Relaxed crystal structures

Th2Cu3 (Cmcm), relaxed in r2SCAN:
{"group": "Cmcm", "cell": {"a": 3.605, "b": 26.661, "c": 4.3}, "sites": [["Th", "4c", 0, 0.0706, 0.25], ["Th", "4c", 0, 0.794, 0.25], ["Cu", "4c", 0, 0.3837, 0.25], ["Cu", "4c", 0, 0.477, 0.25], ["Cu", "4c", 0, 0.6666, 0.25]]}

Sc2Cu3 (Cmcm), relaxed in r2SCAN:
{"group": "Cmcm", "cell": {"a": 3.187, "b": 24.552, "c": 4.183}, "sites": [["Sc", "4c", 0, 0.0738, 0.25], ["Sc", "4c", 0, 0.7933, 0.25], ["Cu", "4c", 0, 0.3811, 0.25], ["Cu", "4c", 0, 0.4772, 0.25], ["Cu", "4c", 0, 0.6739, 0.25]]}

Ac2Cu3 (Cmcm), relaxed in r2SCAN:
{"group": "Cmcm", "cell": {"a": 4.126, "b": 27.691, "c": 4.357}, "sites": [["Ac", "4c", 0, 0.0677, 0.25], ["Ac", "4c", 0, 0.8002, 0.25], ["Cu", "4c", 0, 0.3862, 0.25], ["Cu", "4c", 0, 0.477, 0.25], ["Cu", "4c", 0, 0.6608, 0.25]]}

Ba2Cu3 (Cmcm), relaxed in r2SCAN:
{"group": "Cmcm", "cell": {"a": 4.45, "b": 29.589, "c": 4.383}, "sites": [["Ba", "4c", 0, 0.0631, 0.25], ["Ba", "4c", 0, 0.8102, 0.25], ["Cu", "4c", 0, 0.3933, 0.25], ["Cu", "4c", 0, 0.479, 0.25], ["Cu", "4c", 0, 0.646, 0.25]]}
